Relaxed structures from a DFT study of Si on Hf's site in free-standing monolayer 1T-HfS2

They can include metastable forms and reference structures, such as a clean host or a free molecule. Learned potentials proposed many of the starting structures, and made any amorphous part.

A slab (Hf35S72Si, charge +2), relaxed in r2SCAN+rVV10:
108
Lattice="21.7999 0 0 -10.8999 18.8793 0 0 0 19" pbc="T T F"
S 20.041 1.119 7.618
S 16.385 1.05 7.739
S 3.635 16.79 7.742
S 1.896 0.999 7.846
S 12.729 1.066 7.792
S 0.041 4.209 7.803
S 3.669 4.175 7.847
S 14.54 4.216 7.824
S 18.149 4.225 7.766
S 1.848 7.332 7.798
S 5.469 7.322 7.846
S -1.833 7.357 7.793
S -0.014 10.486 7.776
S 3.655 10.462 7.791
S -1.865 13.646 7.825
S 1.807 13.628 7.752
S 5.487 13.593 7.8
S -0.031 16.792 7.785
S 9.067 1.058 7.85
S 7.256 4.186 7.887
S 10.898 4.217 7.854
S 9.094 7.361 7.904
S 12.712 7.386 7.905
S 16.329 7.376 7.851
S -3.676 10.518 7.855
S 7.299 10.458 7.868
S 7.362 16.697 7.854
S -3.722 16.77 7.921
S 5.351 0.981 8.036
S 10.915 10.554 8.001
S 14.498 10.559 7.967
S 9.13 13.627 7.978
S -5.523 13.697 7.993
S 12.698 13.864 8.262
S -7.468 16.782 8.297
Si 0.01 0.713 8.707
S 10.695 17.435 9.121
Hf 7.19 18.874 9.14
Hf 10.888 0.005 9.242
Hf 14.499 0.009 9.202
Hf 16.336 3.173 9.238
Hf -1.868 3.276 9.179
Hf 0.008 6.339 9.192
Hf -3.657 6.352 9.242
Hf -1.822 9.463 9.234
Hf 1.806 9.451 9.209
Hf -0.02 12.589 9.201
Hf 3.602 12.566 9.189
Hf 1.786 15.723 9.179
Hf 5.364 15.704 9.154
Hf 7.27 0.016 9.319
Hf 1.896 3.243 9.278
Hf 9.099 3.151 9.3
Hf 12.717 3.158 9.256
Hf 3.664 6.315 9.285
Hf 7.281 6.282 9.325
Hf 10.904 6.293 9.324
Hf 14.525 6.309 9.299
Hf 5.44 9.407 9.28
Hf -5.46 9.47 9.329
Hf 7.222 12.468 9.307
Hf -3.642 12.591 9.316
Hf -1.812 15.741 9.264
Hf 5.481 3.125 9.351
Hf 9.101 9.424 9.383
Hf 12.716 9.444 9.401
Hf 10.93 12.592 9.518
Hf 14.517 12.602 9.457
Hf 8.848 15.508 9.495
Hf -5.406 15.733 9.478
Hf -7.243 18.818 9.775
Hf -8.937 15.795 10.082
S -0.033 1.878 10.483
S 18.224 2.046 10.593
S 1.809 11.544 10.641
S 3.616 14.686 10.623
S 1.859 17.815 10.638
S 5.51 17.831 10.611
S 9.268 17.787 10.632
S 10.934 2.083 10.699
S 14.57 2.073 10.658
S -1.802 5.238 10.658
S 12.739 5.22 10.728
S 16.383 5.22 10.69
S 1.785 5.266 10.699
S 5.439 5.266 10.747
S -3.603 8.384 10.708
S 0.002 8.398 10.656
S 3.604 8.401 10.697
S -1.783 11.536 10.689
S 5.388 11.528 10.704
S 0.029 14.679 10.655
S -1.755 17.825 10.71
S 7.3 2.11 10.768
S 3.592 2.234 10.836
S 9.093 5.233 10.753
S 7.232 8.384 10.755
S 10.897 8.365 10.806
S 14.562 8.366 10.776
S -5.4 11.519 10.805
S 9.007 11.516 10.825
S 7.083 14.629 10.812
S -3.554 14.67 10.792
S 12.725 11.505 10.905
S -5.276 17.828 10.928
S 10.751 14.684 10.985
S -7.085 14.589 11.102
S -8.73 17.827 11.382

A slab (Hf35S72Si, charge +2), relaxed in r2SCAN+rVV10:
108
Lattice="21.7999 0 0 -10.8999 18.8793 0 0 0 19" pbc="T T F"
S 19.728 1.245 7.756
S 16.222 1.117 7.984
S 18.057 4.302 8.026
S 3.646 10.492 8.027
S 5.477 13.64 7.998
S 9.19 13.628 8.04
S 11.206 16.674 7.972
S 3.61 16.814 8.028
S 7.333 16.766 7.95
S 9.04 1.043 8.141
S 12.668 1.067 8.116
S 0.095 4.182 8.085
S 3.569 4.152 8.144
S 7.219 4.158 8.145
S 14.469 4.234 8.125
S 1.812 7.345 8.054
S 5.474 7.333 8.056
S 9.082 7.325 8.139
S -1.87 7.367 8.088
S -0.031 10.501 8.082
S 7.309 10.481 8.052
S 1.799 13.65 8.051
S -0.029 16.789 8.117
S 5.333 0.957 8.221
S 10.858 4.196 8.155
S 12.699 7.349 8.186
S 16.313 7.365 8.182
S -3.666 10.492 8.18
S 10.934 10.477 8.169
S 14.529 10.486 8.232
S -5.46 13.599 8.237
S -1.847 13.63 8.154
S 12.777 13.607 8.239
S -3.664 16.749 8.194
S -10.149 18.706 8.187
S -7.248 16.733 8.303
Hf 18.177 0.114 9.197
Hf 19.879 3.118 9.253
Hf 3.646 12.616 9.437
Hf 7.265 12.587 9.435
Hf 9.069 15.688 9.408
Hf 5.456 15.787 9.396
Hf 14.547 0.008 9.521
Hf 16.3 3.164 9.496
Hf -0.082 6.364 9.462
Hf 3.675 6.383 9.465
Hf 1.818 9.468 9.459
Hf 5.462 9.475 9.475
Hf 0.024 12.593 9.526
Hf 1.831 15.741 9.499
Hf 5.427 3.132 9.587
Hf 9.065 3.145 9.595
Hf 12.691 3.141 9.577
Hf 7.269 6.284 9.566
Hf 10.89 6.28 9.605
Hf 14.512 6.288 9.617
Hf 18.144 6.28 9.603
Hf 9.085 9.424 9.563
Hf -1.824 9.459 9.561
Hf 10.908 12.536 9.62
Hf -3.598 12.553 9.642
Hf -1.784 15.719 9.589
Hf -3.578 18.869 9.579
Hf 0.023 18.877 9.569
Hf 1.806 3.438 9.715
Hf 12.709 9.407 9.655
Hf 16.354 9.399 9.654
Hf 14.57 12.495 9.716
Hf -5.38 15.633 9.664
Hf 12.801 15.564 9.741
Hf -7.133 18.703 9.78
Si -10.739 18.821 10.255
S 9.203 17.911 10.748
S -0.009 1.987 10.822
S 18.201 2.068 10.813
S 7.31 14.746 10.85
S 5.542 17.865 10.814
S 3.486 2.043 10.931
S -1.8 5.175 10.881
S 0.031 8.384 10.939
S 3.639 8.416 10.917
S 1.867 11.544 10.914
S 5.472 11.576 10.891
S 3.697 14.704 10.878
S 7.217 2.083 11.02
S 10.875 2.085 11.015
S 14.544 2.09 10.969
S 9.038 5.236 11.025
S 12.689 5.226 11.038
S 16.346 5.203 11.01
S 5.396 5.252 10.968
S 1.801 5.377 11.038
S -3.599 8.38 11.036
S 7.226 8.405 10.96
S 10.853 8.382 11.045
S -1.754 11.522 11.021
S 9.029 11.558 10.967
S 0.054 14.678 10.978
S 10.829 14.701 10.989
S -1.823 17.826 11.023
S 1.833 17.819 10.964
S 14.525 8.366 11.083
S -5.409 11.508 11.112
S 12.687 11.516 11.099
S -3.573 14.661 11.087
S -5.416 17.786 11.147
S -7.215 14.637 11.163
S -9.146 17.791 11.244

A slab (Hf35S72Si, charge +2), relaxed in r2SCAN+rVV10:
108
Lattice="21.7999 0 0 -10.8999 18.8793 0 0 0 19" pbc="T T F"
S 19.886 0.867 7.684
S 18.117 4.192 7.701
S 16.242 1.053 7.789
S -1.806 7.328 7.822
S 12.656 1.062 7.883
S 0.113 4.119 7.86
S 3.792 4.233 7.941
S 14.507 4.205 7.865
S 1.893 7.325 7.9
S 16.345 7.338 7.864
S 12.699 7.365 7.937
S -3.644 10.5 7.887
S 0.013 10.479 7.862
S 3.668 10.468 7.917
S 14.519 10.517 7.948
S -1.838 13.641 7.918
S 1.81 13.614 7.88
S 5.465 13.591 7.912
S 7.258 16.701 7.894
S -0.042 16.779 7.911
S 3.595 16.755 7.856
S 9.038 1.065 7.99
S 10.871 4.214 7.953
S 5.492 7.342 7.985
S 9.082 7.359 7.999
S 7.292 10.492 7.971
S 10.901 10.537 8.006
S 9.108 13.642 7.991
S -5.47 13.692 8.005
S -3.688 16.789 8.027
S 7.258 4.191 8.05
S 12.713 13.775 8.135
S 5.354 1.014 8.205
S 10.949 16.935 8.168
S -7.311 16.872 8.272
S 1.754 1.016 8.366
Hf 19.857 3.196 8.987
Si 10.098 18.618 9.103
Hf 0.009 6.31 9.23
Hf 7.022 18.838 9.2
Hf 16.275 3.146 9.28
Hf 12.691 3.158 9.342
Hf 2.064 3.371 9.296
Hf -3.646 6.332 9.267
Hf 14.528 6.306 9.324
Hf -1.811 9.443 9.277
Hf -5.458 9.459 9.329
Hf 1.81 9.452 9.309
Hf -0.015 12.579 9.317
Hf 3.609 12.572 9.332
Hf 1.779 15.706 9.309
Hf 5.384 15.685 9.288
Hf 3.524 18.855 9.272
Hf 9.113 3.158 9.442
Hf 10.912 6.313 9.407
Hf 3.709 6.397 9.445
Hf 12.726 9.449 9.398
Hf 5.478 9.465 9.403
Hf 9.11 9.454 9.444
Hf -7.274 12.607 9.416
Hf -3.634 12.572 9.369
Hf 7.258 12.553 9.414
Hf 9.012 15.625 9.44
Hf -1.82 15.719 9.384
Hf -0.036 18.866 9.36
Hf 7.305 6.309 9.472
Hf 10.942 12.603 9.484
Hf -5.421 15.708 9.533
Hf -3.625 18.867 9.46
Hf 5.551 3.128 9.574
Hf -9.006 15.808 9.826
Hf -7.205 18.802 9.922
S 0.444 1.264 10.03
S 18.256 2.095 10.565
S -1.8 5.087 10.591
S 14.559 2.079 10.73
S 16.392 5.211 10.703
S -3.6 8.336 10.725
S -0.012 8.342 10.713
S 5.384 17.828 10.719
S 8.949 17.932 10.741
S 10.946 2.084 10.819
S 12.758 5.235 10.79
S 1.785 5.277 10.792
S 3.614 8.438 10.833
S 14.569 8.369 10.784
S -5.416 11.488 10.808
S -1.797 11.488 10.759
S 1.801 11.519 10.761
S 5.423 11.557 10.825
S 0.015 14.651 10.78
S 3.606 14.676 10.758
S 7.192 14.705 10.832
S -1.765 17.803 10.845
S 1.817 17.81 10.761
S 7.337 2.094 10.943
S 5.46 5.305 10.906
S 9.126 5.256 10.876
S 7.27 8.425 10.87
S 10.929 8.395 10.853
S 12.738 11.521 10.876
S 9.063 11.551 10.872
S -3.57 14.626 10.867
S 3.601 2.261 10.974
S -7.166 14.58 11.005
S 10.792 14.694 10.952
S -5.272 17.771 11.066
S -8.841 17.676 11.316

A slab (Hf35S72Si), relaxed in r2SCAN+rVV10:
108
Lattice="21.7999 0 0 -10.8999 18.8793 0 0 0 19" pbc="T T F"
S 7.259 4.191 8.046
S 10.9 4.19 8.042
S 14.54 4.191 8.046
S 9.079 7.344 8.041
S 12.721 7.344 8.042
S 10.9 10.497 8.045
S 5.419 1.037 8.056
S 9.073 1.036 8.06
S 12.726 1.036 8.06
S 16.38 1.037 8.055
S 0 4.199 8.074
S 3.607 4.174 8.056
S 18.193 4.175 8.055
S -1.81 7.338 8.082
S 1.809 7.338 8.082
S 5.434 7.34 8.059
S 16.365 7.34 8.06
S -3.626 10.493 8.081
S -0.001 10.489 8.087
S 3.626 10.492 8.08
S 7.26 10.503 8.058
S 14.54 10.503 8.06
S -5.45 13.643 8.082
S -1.817 13.636 8.088
S 1.816 13.635 8.087
S 5.449 13.643 8.08
S 9.089 13.669 8.055
S 12.712 13.668 8.055
S -7.264 16.781 8.074
S -3.64 16.778 8.082
S -0.001 16.774 8.081
S 3.64 16.778 8.081
S 7.264 16.78 8.073
S 1.664 0.961 8.155
S 20.137 0.961 8.155
S 10.9 16.958 8.155
Si 0.001 -0.002 9.504
Hf 3.605 0 9.506
Hf 7.254 0.001 9.504
Hf 10.9 0 9.502
Hf 14.546 0.001 9.504
Hf 18.194 0.001 9.503
Hf -1.803 3.121 9.507
Hf 1.801 3.123 9.507
Hf 5.434 3.138 9.485
Hf 9.078 3.146 9.48
Hf 12.721 3.145 9.48
Hf 16.364 3.14 9.483
Hf -3.627 6.282 9.502
Hf 0 6.276 9.522
Hf 3.627 6.282 9.502
Hf 7.263 6.289 9.479
Hf 10.9 6.293 9.472
Hf 14.536 6.29 9.48
Hf -5.45 9.44 9.501
Hf -1.816 9.435 9.523
Hf 1.815 9.435 9.522
Hf 5.45 9.44 9.5
Hf 9.085 9.444 9.478
Hf 12.715 9.445 9.479
Hf -7.273 12.597 9.503
Hf -3.636 12.59 9.522
Hf 0 12.586 9.527
Hf 3.636 12.59 9.521
Hf 7.273 12.597 9.5
Hf 10.899 12.603 9.483
Hf -5.465 15.742 9.52
Hf -1.822 15.734 9.523
Hf 1.82 15.734 9.522
Hf 5.462 15.741 9.519
Hf -9.098 15.756 9.506
Hf 9.094 15.758 9.508
S 0 1.921 10.856
S 3.637 2.1 10.936
S 7.262 2.103 10.923
S 10.9 2.106 10.921
S 14.539 2.103 10.923
S 18.162 2.1 10.934
S 5.452 5.239 10.922
S 9.084 5.245 10.913
S 12.715 5.245 10.913
S 16.348 5.237 10.922
S -3.64 8.378 10.943
S 3.64 8.378 10.942
S 7.273 8.387 10.92
S 10.9 8.39 10.912
S 14.526 8.387 10.921
S -5.465 11.539 10.943
S 5.465 11.539 10.941
S 9.089 11.539 10.921
S 12.71 11.539 10.922
S 10.9 14.678 10.935
S -1.825 17.842 10.944
S 1.825 17.842 10.943
S -9.236 17.919 10.857
S 9.235 17.92 10.856
S -1.812 5.214 10.952
S 1.812 5.214 10.952
S 0 8.384 10.957
S -1.821 11.535 10.959
S 1.821 11.535 10.958
S -7.291 14.704 10.952
S -3.64 14.687 10.957
S 0 14.688 10.959
S 3.64 14.687 10.956
S 7.29 14.703 10.951
S -5.479 17.841 10.952
S 5.48 17.842 10.95

A slab (Hf35S72Si), relaxed in r2SCAN+rVV10:
108
Lattice="21.7999 0 0 -10.8999 18.8793 0 0 0 19" pbc="T T F"
S 1.835 0.989 7.863
S 19.965 0.989 7.863
S 9.08 1.055 7.863
S 12.72 1.055 7.863
S 0 4.162 7.926
S 3.618 4.16 7.902
S 7.253 4.207 7.894
S 10.9 4.223 7.878
S 14.547 4.207 7.894
S 18.182 4.16 7.903
S -1.825 7.32 7.914
S 1.825 7.32 7.913
S 5.44 7.342 7.921
S 16.36 7.343 7.922
S 9.081 7.387 7.929
S 12.719 7.387 7.929
S -3.643 10.483 7.928
S 0 10.466 7.904
S 3.643 10.484 7.927
S -1.828 13.614 7.906
S 1.828 13.614 7.905
S -3.664 16.753 7.918
S 0 16.764 7.87
S 3.664 16.753 7.918
S 5.394 1.008 7.964
S 16.406 1.008 7.965
S 7.277 10.529 7.972
S 14.524 10.53 7.973
S 10.9 10.578 8.012
S -5.475 13.65 7.981
S 5.474 13.65 7.981
S 9.105 13.789 8.139
S 12.695 13.789 8.14
S -7.326 16.772 8.119
S 7.325 16.773 8.119
S 10.9 17.085 8.395
Si 0 0.351 8.783
Hf 7.274 0 9.303
Hf 14.525 0.001 9.303
Hf 5.465 3.117 9.338
Hf 16.335 3.117 9.338
Hf 1.855 3.154 9.345
Hf 9.089 3.152 9.304
Hf 12.711 3.152 9.304
Hf 19.947 3.151 9.347
Hf 0 6.28 9.324
Hf 7.272 6.297 9.347
Hf 10.9 6.312 9.337
Hf 14.528 6.297 9.348
Hf -1.816 9.432 9.348
Hf 1.815 9.432 9.347
Hf 0 12.581 9.331
Hf -1.81 15.729 9.325
Hf 1.81 15.73 9.325
Hf 0 18.875 9.294
Hf 3.655 6.297 9.358
Hf 18.146 6.295 9.358
Hf -5.462 9.457 9.379
Hf 5.462 9.458 9.378
Hf 9.091 9.471 9.404
Hf 12.709 9.472 9.404
Hf -3.635 12.578 9.373
Hf 3.635 12.578 9.373
Hf 7.294 12.623 9.439
Hf 14.507 12.622 9.439
Hf -5.427 15.722 9.439
Hf 5.427 15.722 9.439
Hf 10.9 12.668 9.502
Hf -7.251 18.81 9.595
Hf 7.249 18.81 9.596
Hf -9.029 15.854 9.786
Hf 9.031 15.855 9.786
S 0 1.671 10.526
S 10.9 2.097 10.734
S -1.793 17.833 10.743
S 1.793 17.833 10.743
S 7.289 2.099 10.758
S 14.511 2.099 10.758
S 3.631 2.159 10.825
S 18.169 2.159 10.826
S -1.797 5.197 10.784
S 1.797 5.196 10.784
S 5.455 5.236 10.777
S 9.088 5.236 10.764
S 12.712 5.236 10.764
S 16.345 5.236 10.778
S -3.622 8.367 10.793
S 0 8.365 10.777
S 3.622 8.367 10.793
S 7.261 8.381 10.806
S 10.9 8.381 10.816
S 14.539 8.381 10.806
S -5.422 11.52 10.829
S -1.801 11.52 10.785
S 1.801 11.52 10.785
S 5.422 11.52 10.829
S -3.576 14.67 10.816
S 0 14.675 10.764
S 3.576 14.67 10.816
S 9.067 11.532 10.886
S 12.733 11.532 10.887
S -5.323 17.831 10.865
S 5.323 17.831 10.866
S -7.151 14.642 10.97
S 7.151 14.642 10.97
S 10.9 14.694 11.057
S -8.833 17.84 11.136
S 8.832 17.839 11.137

A slab (Hf35S72Si), relaxed in r2SCAN+rVV10:
108
Lattice="21.7999 0 0 -10.8999 18.8793 0 0 0 19" pbc="T T F"
S 19.915 1.09 7.935
S 16.287 1.061 8.05
S 18.125 4.243 8.049
S 12.698 1.044 8.145
S 0.047 4.203 8.071
S 3.626 4.158 8.123
S 10.885 4.197 8.146
S 14.499 4.215 8.109
S -1.819 7.349 8.134
S 1.817 7.338 8.135
S 5.443 7.335 8.135
S 9.079 7.345 8.143
S 12.708 7.354 8.145
S 16.345 7.36 8.144
S 3.631 10.49 8.144
S 7.269 10.498 8.135
S 10.904 10.497 8.15
S 5.453 13.637 8.135
S 9.112 13.66 8.123
S 7.283 16.738 8.071
S 3.625 16.78 8.135
S 5.436 1.033 8.162
S 9.068 1.038 8.17
S 7.262 4.187 8.151
S -3.633 10.497 8.173
S -0.005 10.492 8.159
S 14.535 10.507 8.169
S -5.447 13.64 8.193
S -1.819 13.637 8.183
S 1.811 13.637 8.159
S 12.724 13.656 8.161
S -7.249 16.771 8.183
S -3.636 16.777 8.193
S -0.007 16.777 8.174
S 1.659 0.892 8.276
S 10.957 16.996 8.276
Hf 18.232 0.055 9.356
Hf 19.969 3.064 9.357
Hf 16.352 3.146 9.495
Hf 3.648 0.004 9.594
Hf 10.914 0.002 9.6
Hf 14.562 0.005 9.573
Hf 1.807 3.139 9.553
Hf 5.443 3.144 9.593
Hf 9.082 3.146 9.591
Hf 12.718 3.145 9.568
Hf -0.025 6.263 9.556
Hf 3.622 6.288 9.558
Hf 7.265 6.29 9.577
Hf 10.901 6.292 9.582
Hf 14.536 6.293 9.568
Hf 18.177 6.266 9.571
Hf -1.817 9.43 9.597
Hf 1.811 9.43 9.578
Hf 5.447 9.442 9.57
Hf 9.085 9.442 9.576
Hf 12.716 9.441 9.591
Hf 16.355 9.426 9.599
Hf -7.256 12.581 9.621
Hf -3.628 12.585 9.624
Hf 0.007 12.582 9.609
Hf 3.639 12.597 9.578
Hf 7.265 12.598 9.558
Hf 10.899 12.593 9.593
Hf -5.451 15.734 9.637
Hf -1.813 15.729 9.625
Hf 1.825 15.738 9.598
Hf 9.085 15.746 9.552
Hf 12.72 15.718 9.594
Hf 5.464 15.771 9.557
Hf -3.623 18.873 9.623
Si -10.694 18.76 9.768
S -0.043 1.895 10.834
S 9.237 17.969 10.835
S 18.184 2.087 10.878
S -1.815 5.157 10.937
S 5.527 17.873 10.938
S 3.622 2.106 11.015
S 7.259 2.104 11.034
S 10.904 2.107 11.025
S 14.556 2.111 10.983
S 1.795 5.197 10.999
S 5.435 5.247 11.008
S 9.076 5.25 11.02
S 12.716 5.245 11.01
S 16.35 5.218 10.982
S -3.632 8.37 11.023
S 0.005 8.361 11.009
S 3.634 8.371 11.006
S 7.261 8.394 11.008
S 10.892 8.394 11.02
S 14.528 8.383 11.024
S -1.807 11.523 11.045
S 1.834 11.527 11.023
S 5.467 11.547 11.006
S 9.074 11.55 11.008
S 12.707 11.54 11.033
S 0.017 14.682 11.046
S 3.662 14.694 11.01
S 7.297 14.726 10.999
S 10.887 14.69 11.015
S 1.835 17.84 11.024
S -5.455 11.534 11.051
S -7.283 14.699 11.064
S -3.625 14.679 11.065
S -5.472 17.837 11.064
S -1.816 17.836 11.053
S -9.143 17.865 11.063

A slab (Hf35S72Si, charge +1, net moment 1 μB), relaxed in r2SCAN+rVV10:
108
Lattice="21.7999 0 0 -10.8999 18.8793 0 0 0 19" pbc="T T F"
S 1.83 0.994 7.874
S 19.968 0.995 7.873
S 9.081 1.058 7.874
S 12.719 1.059 7.875
S 0 4.161 7.943
S 3.617 4.163 7.916
S 7.253 4.208 7.904
S 10.9 4.224 7.888
S 14.547 4.208 7.906
S 18.182 4.163 7.918
S -1.825 7.318 7.926
S 1.824 7.318 7.925
S 5.437 7.342 7.929
S 16.363 7.342 7.932
S 9.08 7.386 7.934
S 12.72 7.386 7.935
S -3.641 10.483 7.93
S 0 10.466 7.907
S 3.641 10.483 7.929
S -1.827 13.618 7.903
S 1.827 13.618 7.903
S -3.662 16.761 7.92
S 0 16.771 7.874
S 3.662 16.762 7.921
S 5.399 1.015 7.968
S 16.4 1.016 7.97
S 7.275 10.532 7.974
S 14.525 10.531 7.974
S 10.9 10.58 8.012
S -5.475 13.652 7.977
S 5.475 13.652 7.978
S 9.106 13.79 8.137
S 12.694 13.789 8.136
S -7.323 16.772 8.109
S 7.322 16.773 8.11
S 10.9 17.092 8.399
Si -0.001 0.356 8.8
Hf 7.275 0.004 9.313
Hf 10.899 0 9.304
Hf 14.524 0.004 9.314
Hf 9.089 3.157 9.316
Hf 12.711 3.157 9.318
Hf 0 6.279 9.339
Hf 10.9 6.314 9.343
Hf 0 12.58 9.33
Hf -1.81 15.731 9.324
Hf 1.81 15.73 9.325
Hf 5.466 3.121 9.351
Hf 16.334 3.121 9.353
Hf 1.856 3.153 9.36
Hf 19.944 3.153 9.362
Hf 3.653 6.296 9.374
Hf 7.271 6.299 9.354
Hf 14.529 6.298 9.357
Hf 18.147 6.296 9.375
Hf -1.816 9.431 9.353
Hf 1.815 9.431 9.352
Hf 5.462 9.454 9.38
Hf 9.091 9.47 9.404
Hf 12.709 9.47 9.404
Hf 16.338 9.455 9.382
Hf -3.635 12.578 9.369
Hf 3.634 12.578 9.369
Hf 7.29 12.62 9.44
Hf 14.509 12.621 9.439
Hf -5.426 15.723 9.436
Hf 5.425 15.723 9.436
Hf 10.9 12.664 9.506
Hf -7.248 18.814 9.583
Hf 7.247 18.814 9.585
Hf -9.029 15.845 9.774
Hf 9.028 15.844 9.775
S -0.001 1.665 10.547
S 10.899 2.097 10.747
S 7.29 2.098 10.77
S 14.509 2.098 10.772
S 3.634 2.152 10.833
S 18.167 2.152 10.835
S -1.798 5.197 10.801
S 1.798 5.197 10.8
S 5.457 5.238 10.79
S 9.088 5.24 10.774
S 12.711 5.24 10.775
S 16.343 5.238 10.792
S -3.622 8.373 10.803
S 0 8.369 10.786
S 3.622 8.373 10.802
S 7.261 8.384 10.81
S 10.9 8.385 10.82
S 14.539 8.385 10.812
S -5.422 11.525 10.83
S -1.802 11.524 10.787
S 1.802 11.523 10.787
S 5.422 11.525 10.83
S -3.576 14.67 10.814
S 0 14.675 10.765
S 3.576 14.669 10.815
S -1.794 17.83 10.752
S 1.794 17.83 10.752
S 9.066 11.533 10.887
S 12.734 11.533 10.887
S -5.329 17.829 10.868
S 5.329 17.828 10.869
S -7.149 14.646 10.969
S 7.148 14.646 10.97
S 10.9 14.695 11.054
S -8.83 17.837 11.127
S 8.832 17.839 11.127

A slab (Hf35S72Si, charge +1, net moment 1 μB), relaxed in r2SCAN+rVV10:
108
Lattice="21.7999 0 0 -10.8999 18.8793 0 0 0 19" pbc="T T F"
S 19.852 1.085 7.806
S 16.256 1.058 8.021
S 0.106 4.213 8.029
S 18.078 4.268 7.965
S 14.48 4.216 8.113
S 1.85 7.347 8.131
S -1.826 7.366 8.095
S 16.327 7.367 8.14
S 7.3 16.697 8.07
S 3.617 16.775 8.136
S 9.043 1.044 8.233
S 12.678 1.046 8.168
S 3.683 4.164 8.158
S 7.257 4.18 8.233
S 10.871 4.195 8.196
S 5.466 7.332 8.178
S 9.076 7.337 8.205
S 12.695 7.352 8.182
S -3.648 10.51 8.176
S -0.005 10.502 8.15
S 3.646 10.489 8.161
S 7.278 10.486 8.178
S 10.901 10.491 8.206
S 14.522 10.507 8.202
S -1.833 13.649 8.199
S 1.808 13.64 8.165
S 5.459 13.623 8.152
S 9.118 13.631 8.169
S 12.718 13.65 8.228
S -5.466 13.658 8.233
S -0.023 16.785 8.198
S 5.392 1.027 8.283
S -7.283 16.826 8.296
S -3.661 16.794 8.252
S 10.966 16.941 8.322
S 1.589 0.898 8.466
Hf 19.923 3.085 9.166
Hf 18.218 0.056 9.266
Hf 16.336 3.144 9.465
Hf -0.04 6.292 9.498
Hf 18.17 6.275 9.538
Hf 10.918 -0.001 9.636
Hf 12.717 3.14 9.597
Hf 1.886 3.263 9.56
Hf 3.652 6.345 9.592
Hf 10.908 6.289 9.636
Hf 14.534 6.289 9.583
Hf -1.821 9.441 9.578
Hf 1.805 9.446 9.57
Hf 9.088 9.433 9.637
Hf 12.717 9.429 9.637
Hf 16.352 9.422 9.611
Hf 5.454 9.457 9.608
Hf -3.627 12.582 9.642
Hf 0.004 12.589 9.61
Hf 3.633 12.6 9.588
Hf 7.255 12.585 9.596
Hf 1.82 15.737 9.605
Hf 9.058 15.696 9.591
Hf 5.451 15.767 9.558
Hf 3.659 18.876 9.574
Hf 9.095 3.148 9.664
Hf 5.477 3.151 9.706
Hf 7.28 6.294 9.653
Hf 10.894 12.566 9.663
Hf 14.546 12.558 9.669
Hf -5.446 15.72 9.689
Hf -1.813 15.728 9.655
Hf 12.733 15.662 9.693
Hf -3.61 18.873 9.697
Hf -7.219 18.875 9.782
Si 11.07 18.544 9.87
S -0.021 1.836 10.631
S 18.248 2.094 10.786
S -1.806 5.11 10.843
S 5.545 17.885 10.909
S 9.182 17.952 10.866
S 14.588 2.109 10.981
S 1.769 5.232 11.011
S 12.736 5.236 11.042
S 16.376 5.201 10.961
S -3.618 8.35 11.007
S -0.004 8.351 10.985
S 3.616 8.388 11.035
S 14.544 8.369 11.048
S -1.805 11.514 11.046
S 1.824 11.527 11.026
S 5.45 11.55 11.04
S 3.659 14.698 11.017
S 7.271 14.719 11.03
S 1.844 17.834 11.039
S 7.271 2.101 11.123
S 10.923 2.098 11.071
S 3.591 2.155 11.098
S 9.086 5.25 11.088
S 5.422 5.273 11.076
S 7.252 8.403 11.066
S 10.898 8.388 11.074
S -5.441 11.518 11.077
S 9.059 11.544 11.064
S 12.714 11.525 11.088
S -7.27 14.672 11.131
S -3.624 14.672 11.1
S 0.019 14.676 11.06
S 10.863 14.675 11.079
S -1.809 17.825 11.102
S -9.174 17.81 11.194
S -5.459 17.819 11.176
